Relaxed structures: P4/nmm BaHBr(001) on I-42d AgInSe2(101)

4 cells of BaHBr(001) on 2 of AgInSe2(101), with [110] along [010]; the film is strained by +3.9% and −4.1% in the plane and +0.6% along its normal. The learned potential PET-MAD placed the film on the substrate, for up to three pairs of terminations. DFT then relaxed up to 6 Å on each side of the interface, with the rest of the substrate held and the rest of the film rigid, and the same atoms of each slab alone.

The interface (20 Ag, 24 Ba, 24 Br, 24 H, 20 In and 40 Se atoms), relaxed in r2SCAN+rVV10:
152
Lattice="6.1283 0 0 0 13.278 0 0 0 61.44" pbc="T T F"
Se 4.161 1.218 6.697
Se 1.097 7.857 6.697
Ag 2.943 6.378 7.402
Ag 6.007 13.017 7.402
Ag 5.814 2.544 8.124
Ag 2.75 9.183 8.124
Se 4.758 5.061 8.467
Se 1.694 11.7 8.467
In 3.163 0.571 8.966
In 0.099 7.21 8.966
Se 1.633 2.544 9.792
Se 4.698 9.183 9.792
In 3.084 4.623 10.428
In 0.02 11.262 10.428
Se 1.527 6.586 11.071
Se 4.592 13.225 11.071
Ag 0 1.964 11.782
Ag 3.064 8.603 11.782
Se 4.564 3.978 12.461
Se 1.5 10.617 12.461
Ag 0 5.991 13.141
Ag 3.064 12.63 13.141
Se 1.532 1.38 13.849
Se 4.596 8.019 13.849
In 3.064 3.378 14.5
In 0 10.017 14.5
Se 1.565 5.392 15.18
Se 4.629 12.031 15.18
In 0 0.766 15.859
In 3.064 7.405 15.859
Se 4.596 2.764 16.51
Se 1.532 9.403 16.51
Ag 0 4.793 17.218
Ag 3.064 11.432 17.218
Se 1.5 0.167 17.898
Se 4.564 6.806 17.898
Ag 3.064 2.18 18.577
Ag 0 8.819 18.577
Se 1.532 4.209 19.286
Se 4.596 10.848 19.286
In 3.064 6.207 19.936
In 0 12.846 19.936
Se 4.629 1.581 20.616
Se 1.565 8.22 20.616
In 0 3.595 21.296
In 3.064 10.234 21.296
Se 4.596 5.593 21.946
Se 1.532 12.232 21.946
Ag 3.064 0.982 22.655
Ag 0 7.621 22.655
Se 1.5 2.995 23.334
Se 4.564 9.634 23.334
Ag 3.064 5.009 24.014
Ag 0 11.648 24.014
Se 4.596 0.398 24.722
Se 1.532 7.037 24.722
In 0 2.396 25.373
In 3.064 9.035 25.373
Se 4.629 4.41 26.053
Se 1.565 11.049 26.053
In 0 6.423 26.732
In 3.064 13.062 26.732
Se 1.532 1.782 27.383
Se 4.596 8.421 27.383
Ag 3.026 3.86 28.109
Ag 0.07 10.432 28.164
Se 4.51 12.389 28.739
Se 1.471 5.864 28.802
Ag 0.136 0.937 29.449
Ag 3.378 7.573 29.555
Se 4.772 3.125 29.967
Se 1.689 9.643 30.1
In 2.943 11.857 30.767
In 0.027 5.168 30.861
In 5.668 9.319 31.453
Se 1.463 0.475 31.635
In 2.973 2.533 31.673
Se 4.577 7.042 31.814
Se 4.86 11.486 32.438
Se 1.682 4.456 32.687
Br 4.065 2.29 34.294
Br 0.739 6.399 35.143
Br 3.842 9.297 35.134
Br 0.902 12.608 35.09
Ba 0.893 2.728 35.77
Ba 3.843 6.161 36.033
Ba 3.943 12.601 35.997
Ba 0.808 9.424 36.263
H 2.431 1.174 37.321
H 5.428 1.175 37.319
H 2.389 4.321 37.292
H 5.394 4.308 37.272
H 2.399 11.079 37.547
H 2.365 7.71 37.569
H 5.365 7.712 37.573
H 5.405 11.082 37.55
Ba 3.908 2.742 38.842
Ba 0.814 6.014 38.791
Ba 0.846 12.782 38.793
Ba 3.887 9.393 38.909
Br 0.831 2.752 39.971
Br 3.895 6.072 39.971
Br 0.831 9.391 39.971
Br 3.895 12.711 39.971
Br 3.896 2.75 42.243
Br 0.832 6.069 42.243
Br 3.896 9.389 42.243
Br 0.832 12.708 42.243
Ba 0.832 2.749 43.368
Ba 3.896 6.069 43.368
Ba 0.832 9.388 43.368
Ba 3.896 12.708 43.368
H 2.364 1.091 44.801
H 5.422 1.093 44.798
H 2.358 4.412 44.798
H 5.428 4.41 44.801
H 2.364 7.73 44.801
H 5.422 7.732 44.798
H 5.428 11.049 44.801
H 2.358 11.051 44.798
Ba 3.895 2.753 46.231
Ba 0.831 6.072 46.231
Ba 3.895 9.392 46.231
Ba 0.831 12.711 46.231
Br 0.831 2.752 47.356
Br 3.895 6.072 47.356
Br 0.831 9.391 47.356
Br 3.895 12.711 47.356
Br 3.896 2.75 49.629
Br 0.832 6.069 49.629
Br 3.896 9.389 49.629
Br 0.832 12.708 49.629
Ba 0.83 2.752 50.741
Ba 3.894 6.072 50.741
Ba 0.83 9.391 50.741
Ba 3.894 12.71 50.741
H 2.36 1.088 52.163
H 5.428 1.094 52.162
H 2.364 4.413 52.162
H 5.424 4.408 52.163
H 2.36 7.727 52.163
H 5.428 7.732 52.162
H 5.424 11.047 52.163
H 2.364 11.052 52.162
Ba 3.899 2.754 53.574
Ba 0.835 6.074 53.574
Ba 3.899 9.393 53.574
Ba 0.835 12.713 53.574
Br 0.836 2.754 54.78
Br 3.9 6.074 54.78
Br 0.836 9.393 54.78
Br 3.9 12.713 54.78

The strained slab of P4/nmm BaHBr(001) alone (24 Ba, 24 Br and 24 H atoms), relaxed in r2SCAN+rVV10:
72
Lattice="6.1283 0 0 0 13.278 0 0 0 33.6" pbc="T T F"
Br 3.902 2.752 6.826
Br 0.839 6.068 6.822
Br 3.903 9.389 6.821
Br 0.839 12.713 6.825
Ba 0.837 2.758 8.027
Ba 3.901 6.073 8.026
Ba 0.837 9.393 8.024
Ba 3.903 12.716 8.024
H 2.367 1.093 9.438
H 5.43 1.086 9.442
H 2.366 4.407 9.441
H 5.427 4.412 9.441
H 2.365 7.731 9.438
H 5.427 7.728 9.44
H 2.368 11.045 9.435
H 5.431 11.051 9.435
Ba 3.9 2.751 10.859
Ba 0.836 6.072 10.858
Ba 3.9 9.39 10.857
Ba 0.839 12.711 10.851
Br 0.837 2.746 11.97
Br 3.901 6.066 11.97
Br 0.837 9.385 11.97
Br 3.901 12.705 11.97
Br 3.902 2.743 14.242
Br 0.838 6.063 14.242
Br 3.902 9.382 14.242
Br 0.838 12.702 14.242
Ba 0.837 2.743 15.367
Ba 3.901 6.063 15.367
Ba 0.837 9.382 15.367
Ba 3.901 12.701 15.367
H 2.369 1.084 16.8
H 5.428 1.087 16.797
H 2.364 4.406 16.797
H 5.433 4.404 16.8
H 2.369 7.723 16.8
H 5.428 7.726 16.797
H 2.364 11.045 16.797
H 5.433 11.043 16.8
Ba 3.9 2.746 18.23
Ba 0.836 6.066 18.23
Ba 3.9 9.385 18.23
Ba 0.836 12.705 18.23
Br 0.837 2.746 19.355
Br 3.901 6.066 19.355
Br 0.837 9.385 19.355
Br 3.901 12.705 19.355
Br 3.902 2.743 21.628
Br 0.838 6.063 21.628
Br 3.902 9.382 21.628
Br 0.838 12.702 21.628
Ba 0.836 2.746 22.74
Ba 3.9 6.065 22.74
Ba 0.836 9.385 22.74
Ba 3.9 12.704 22.74
H 2.365 1.082 24.162
H 5.433 1.087 24.161
H 2.369 4.407 24.161
H 5.429 4.402 24.162
H 2.365 7.721 24.162
H 5.433 7.726 24.161
H 2.369 11.046 24.161
H 5.429 11.04 24.162
Ba 3.904 2.748 25.573
Ba 0.84 6.068 25.573
Ba 3.904 9.387 25.573
Ba 0.84 12.707 25.573
Br 0.841 2.748 26.779
Br 3.905 6.067 26.779
Br 0.841 9.387 26.779
Br 3.905 12.706 26.779

The interface (20 Ag, 24 Ba, 24 Br, 24 H, 20 In and 40 Se atoms), relaxed in r2SCAN+rVV10:
152
Lattice="6.1283 0 0 0 13.278 0 0 0 61.44" pbc="T T F"
Se 4.744 5.175 6.61
Se 1.68 11.814 6.61
Se 1.494 2.68 7.522
Se 4.558 9.319 7.522
In 2.665 0.447 7.898
In 5.729 7.086 7.898
In 3.045 4.545 8.422
In 6.109 11.184 8.422
Se 4.777 0.036 9.271
Se 1.713 6.675 9.271
Ag 0.228 2.178 9.754
Ag 3.292 8.817 9.754
Se 4.532 3.963 10.506
Se 1.468 10.602 10.506
Ag 6.113 5.971 11.149
Ag 3.049 12.61 11.149
Se 1.532 1.38 11.906
Se 4.596 8.019 11.906
In 3.064 3.378 12.557
In 0 10.017 12.557
Se 1.565 5.392 13.236
Se 4.629 12.031 13.236
In 0 0.766 13.916
In 3.064 7.405 13.916
Se 4.596 2.764 14.567
Se 1.532 9.403 14.567
Ag 0 4.793 15.275
Ag 3.064 11.432 15.275
Se 1.5 0.167 15.955
Se 4.564 6.806 15.955
Ag 3.064 2.18 16.634
Ag 0 8.819 16.634
Se 1.532 4.209 17.343
Se 4.596 10.848 17.343
In 3.064 6.207 17.993
In 0 12.846 17.993
Se 4.629 1.581 18.673
Se 1.565 8.22 18.673
In 0 3.595 19.352
In 3.064 10.234 19.352
Se 4.596 5.593 20.003
Se 1.532 12.232 20.003
Ag 3.064 0.982 20.712
Ag 0 7.621 20.712
Se 1.5 2.995 21.391
Se 4.564 9.634 21.391
Ag 3.064 5.009 22.071
Ag 0 11.648 22.071
Se 4.596 0.398 22.779
Se 1.532 7.037 22.779
In 0 2.396 23.43
In 3.064 9.035 23.43
Se 4.629 4.41 24.109
Se 1.565 11.049 24.109
In 0 6.423 24.789
In 3.064 13.062 24.789
Se 1.532 1.782 25.44
Se 4.596 8.421 25.44
Ag 3.064 3.811 26.148
Ag 0 10.45 26.148
Se 1.5 5.824 26.828
Se 4.564 12.463 26.828
Ag 0 1.198 27.507
Ag 3.064 7.837 27.507
Se 4.609 3.236 28.221
Se 1.542 9.862 28.187
In 0.037 5.203 28.896
In 3.074 11.84 28.856
Se 1.607 0.611 29.48
Se 4.665 7.249 29.525
In 0.046 9.292 30.238
In 3.143 2.574 30.278
Se 4.703 11.37 30.813
Se 1.671 4.698 30.897
Ag 2.74 7.264 31.215
Ag 6.032 0.396 31.357
Ag 6.041 3.265 31.929
Ag 3.014 10.056 32.121
Se 4.165 1.734 32.456
Se 1.004 8.628 32.495
Br 0.94 0.189 34.659
Br 4.021 10.16 34.84
Br 0.934 6.686 35.243
Br 3.981 3.728 35.262
Ba 3.997 0.251 35.951
Ba 0.944 10.16 35.988
Ba 0.921 3.548 36.267
Ba 3.997 6.849 36.284
H 5.531 11.848 37.415
H 2.468 11.852 37.417
H 2.458 1.792 37.507
H 5.525 1.792 37.507
H 2.462 8.597 37.53
H 5.535 8.601 37.527
H 2.454 5.197 37.674
H 5.529 5.197 37.672
Ba 0.93 0.175 38.94
Ba 3.997 10.23 38.935
Ba 3.992 3.499 38.953
Ba 0.93 6.894 38.963
Br 3.994 0.22 40.065
Br 0.93 3.54 40.065
Br 3.994 6.859 40.065
Br 0.93 10.179 40.065
Br 0.931 0.217 42.337
Br 3.995 3.537 42.337
Br 0.931 6.856 42.337
Br 3.995 10.176 42.337
Ba 3.995 0.217 43.462
Ba 0.93 3.537 43.462
Ba 3.995 6.856 43.462
Ba 0.93 10.176 43.462
H 2.462 1.878 44.895
H 5.521 1.88 44.893
H 2.457 5.2 44.893
H 5.527 5.197 44.895
H 2.462 8.517 44.895
H 5.521 8.519 44.893
H 2.457 11.839 44.893
H 5.527 11.836 44.895
Ba 0.93 0.22 46.326
Ba 3.994 3.54 46.326
Ba 0.93 6.859 46.326
Ba 3.994 10.179 46.326
Br 3.994 0.22 47.451
Br 0.93 3.54 47.451
Br 3.994 6.859 47.451
Br 0.93 10.179 47.451
Br 0.931 0.217 49.723
Br 3.995 3.537 49.723
Br 0.931 6.856 49.723
Br 3.995 10.176 49.723
Ba 3.993 0.22 50.835
Ba 0.929 3.539 50.835
Ba 3.993 6.859 50.835
Ba 0.929 10.178 50.835
H 2.459 1.876 52.258
H 5.527 1.881 52.256
H 2.463 5.2 52.256
H 5.523 5.195 52.258
H 2.459 8.515 52.258
H 5.527 8.52 52.256
H 2.463 11.839 52.256
H 5.523 11.834 52.258
Ba 0.934 0.222 53.669
Ba 3.998 3.542 53.669
Ba 0.934 6.861 53.669
Ba 3.998 10.181 53.669
Br 3.999 0.222 54.874
Br 0.935 3.542 54.874
Br 3.999 6.861 54.874
Br 0.935 10.181 54.874
